Relaxed surfaces of PtBa2 (R-3m)

Miller indices refer to the conventional cell with roughly a = 4.5 Å, c = 22.4 Å. A slab's termination, or an adsorbate's site, needn't be the most stable one. Unless it was free, the lattice is the bulk crystal's, which may come from another functional.

A (0001) slab (4 Ba and 2 Pt atoms), relaxed in r2SCAN+rVV10:
6
Lattice="4.5535 0 0 -2.2767 3.9434 0 0 0 26.5619" pbc="T T F"
Ba 0 0 7.885
Pt 0 2.629 9.521
Ba 2.277 1.314 11.196
Ba 0 2.629 15.366
Pt 2.277 1.314 17.041
Ba 0 0 18.677
